Relaxed crystal structures

HgIn2Te4 (I-4), relaxed in r2SCAN+rVV10:
{"group": "I-4", "cell": {"a": 6.284, "c": 12.457}, "sites": [["Hg", "2a", 0, 0, 0], ["In", "2b", 0, 0, 0.5], ["In", "2c", 0, 0.5, 0.25], ["Te", "8g", 0.2779, 0.2268, 0.1384]]}

Hg2GeTe4 (I-4), relaxed in r2SCAN+rVV10:
{"group": "I-4", "cell": {"a": 6.129, "c": 12.134}, "sites": [["Hg", "2a", 0, 0, 0], ["Ge", "2b", 0, 0, 0.5], ["Hg", "2c", 0, 0.5, 0.25], ["Te", "8g", 0.3015, 0.2347, 0.1347]]}

TlHgInTe4 (I-4), relaxed in r2SCAN+rVV10:
{"group": "I-4", "cell": {"a": 6.252, "c": 12.678}, "sites": [["Hg", "2a", 0, 0, 0], ["In", "2b", 0, 0, 0.5], ["Tl", "2c", 0, 0.5, 0.25], ["Te", "8g", 0.2856, 0.2188, 0.1361]]}

PbHg3In2Te8 (P-4), relaxed in r2SCAN+rVV10:
{"group": "P-4", "cell": {"a": 6.243, "c": 12.603}, "sites": [["Hg", "1a", 0, 0, 0], ["Pb", "1c", 0.5, 0.5, 0], ["Hg", "2g", 0, 0.5, 0.2459], ["In", "1b", 0, 0, 0.5], ["In", "1d", 0.5, 0.5, 0.5], ["Te", "4h", 0.2793, 0.2136, 0.1418], ["Te", "4h", 0.7792, 0.7228, 0.6372]]}

PbHg6In8Te20 (I-4), relaxed in r2SCAN+rVV10:
{"group": "I-4", "cell": {"a": 14.038, "c": 12.481}, "sites": [["Hg", "2a", 0, 0, 0], ["Hg", "8g", 0.4036, 0.8034, 0.0034], ["Pb", "2b", 0, 0, 0.5], ["In", "8g", 0.3977, 0.8033, 0.4987], ["Hg", "2d", 0, 0.5, 0.75], ["In", "8g", 0.3992, 0.2995, 0.7474], ["Te", "8g", 0.1573, 0.0359, 0.1366], ["Te", "8g", 0.557, 0.8322, 0.1399], ["Te", "8g", 0.957, 0.6347, 0.1374], ["Te", "8g", 0.3533, 0.431, 0.1437], ["Te", "8g", 0.757, 0.2355, 0.1393]]}

PbHg6Al8Te20 (I-4), relaxed in r2SCAN+rVV10:
{"group": "I-4", "cell": {"a": 13.814, "c": 12.013}, "sites": [["Hg", "2a", 0, 0, 0], ["Hg", "8g", 0.406, 0.8034, 0.0005], ["Pb", "2b", 0, 0, 0.5], ["Al", "8g", 0.3949, 0.8015, 0.5021], ["Hg", "2d", 0, 0.5, 0.75], ["Al", "8g", 0.3994, 0.2979, 0.744], ["Te", "8g", 0.1619, 0.0491, 0.1339], ["Te", "8g", 0.5658, 0.8345, 0.1339], ["Te", "8g", 0.9631, 0.645, 0.1356], ["Te", "8g", 0.3518, 0.4383, 0.1552], ["Te", "8g", 0.7566, 0.2469, 0.1392]]}

PbHg6Al8Te20 (I-4), relaxed in r2SCAN:
{"group": "I-4", "cell": {"a": 13.951, "c": 12.099}, "sites": [["Hg", "2a", 0, 0, 0], ["Hg", "8g", 0.406, 0.8044, 0.0006], ["Pb", "2b", 0, 0, 0.5], ["Al", "8g", 0.3946, 0.8011, 0.5026], ["Hg", "2d", 0, 0.5, 0.75], ["Al", "8g", 0.3993, 0.2979, 0.744], ["Te", "8g", 0.1614, 0.0514, 0.1324], ["Te", "8g", 0.5657, 0.8367, 0.132], ["Te", "8g", 0.9629, 0.6472, 0.1346], ["Te", "8g", 0.3513, 0.4404, 0.154], ["Te", "8g", 0.756, 0.2488, 0.1386]]}

HgAl2Te4 (I-4), relaxed in r2SCAN+rVV10:
{"group": "I-4", "cell": {"a": 6.176, "c": 11.792}, "sites": [["Hg", "2a", 0, 0, 0], ["Al", "2b", 0, 0, 0.5], ["Al", "2c", 0, 0.5, 0.25], ["Te", "8g", 0.2758, 0.2535, 0.1386]]}

PbHg6Al8Te20 (C2), relaxed in r2SCAN+rVV10:
{"group": "I2", "cell": {"a": 14.307, "b": 12.316, "c": 13.357, "beta": 86.25}, "sites": [["Hg", "2a", 0, 0, 0], ["Pb", "2a", 0, 0.2933, 0], ["Hg", "2b", 0.5, 0.7716, 0], ["Hg", "4c", 0.8237, 0.0434, 0.3778], ["Hg", "4c", 0.6166, -0.0301, 0.823], ["Al", "4c", 0.8108, 0.5256, 0.3913], ["Al", "4c", 0.6041, 0.4985, 0.8092], ["Al", "4c", 0.2802, 0.757, 0.3955], ["Al", "4c", 0.6072, 0.2756, 0.3134], ["Te", "4c", 0.0676, 0.1374, 0.1649], ["Te", "4c", 0.8268, 0.8935, 0.0445], ["Te", "4c", 0.8426, 0.1432, 0.5639], ["Te", "4c", 0.4381, 0.8852, 0.8236], ["Te", "4c", 0.6322, 0.143, 0.9579], ["Te", "4c", 0.0452, 0.8749, 0.6518], ["Te", "4c", 0.4747, 0.158, 0.4015], ["Te", "4c", 0.6736, 0.9133, 0.4883], ["Te", "4c", 0.2429, 0.1718, 0.7726], ["Te", "4c", 0.2229, 0.8527, 0.2323]]}

PbHg6Al8Te20 (P1), relaxed in r2SCAN+rVV10:
{"group": "P1", "cell": {"a": 13.832, "b": 13.84, "c": 11.472, "alpha": 52.89, "beta": 52.91, "gamma": 90.01}, "sites": [["Hg", "1a", 0, 0, 0], ["Pb", "1a", 0.5046, 0.4977, -0.013], ["Al", "1a", 0.2512, 0.7467, 0.4944], ["Hg", "1a", 0.4009, 0.8032, -0.0036], ["Hg", "1a", 0.5961, 0.1871, 0.0046], ["Hg", "1a", 0.8107, 0.6006, -0.0136], ["Hg", "1a", 0.206, 0.4067, -0.0139], ["Al", "1a", 0.9036, 0.2966, -0.0008], ["Al", "1a", 0.1117, 0.7099, -0.0202], ["Al", "1a", 0.301, 0.098, 0.999], ["Al", "1a", 0.6922, 0.8921, 1.0078], ["Al", "1a", 0.6618, 0.5485, 0.4836], ["Al", "1a", 0.8578, 0.9585, 0.4858], ["Hg", "1a", 0.044, 0.3418, 0.5068], ["Al", "1a", 0.4503, 0.1492, 0.5028], ["Te", "1a", 0.0238, 0.9073, 0.2765], ["Te", "1a", 0.7044, 0.8087, 0.2727], ["Te", "1a", 0.1889, 0.9839, 0.7136], ["Te", "1a", 0.0959, 0.2938, 0.7338], ["Te", "1a", 0.4179, 0.6978, 0.2808], ["Te", "1a", 0.2965, 0.0088, 0.2813], ["Te", "1a", 0.9865, 0.5728, 0.7189], ["Te", "1a", 0.2981, 0.7029, 0.7093], ["Te", "1a", 0.8374, 0.5117, 0.2561], ["Te", "1a", 0.9043, 0.2202, 0.2711], ["Te", "1a", 0.7643, 0.1591, 0.7391], ["Te", "1a", 0.4966, 0.1029, 0.7183], ["Te", "1a", 0.2108, 0.2792, 0.2849], ["Te", "1a", 0.5031, 0.4153, 0.2884], ["Te", "1a", 0.5943, 0.8013, 0.6908], ["Te", "1a", 0.723, 0.4995, 0.6862], ["Te", "1a", 0.6247, 0.1145, 0.2695], ["Te", "1a", 0.11, 0.6297, 0.2522], ["Te", "1a", 0.3927, 0.3768, 0.7168], ["Te", "1a", 0.8866, 0.895, 0.727]]}
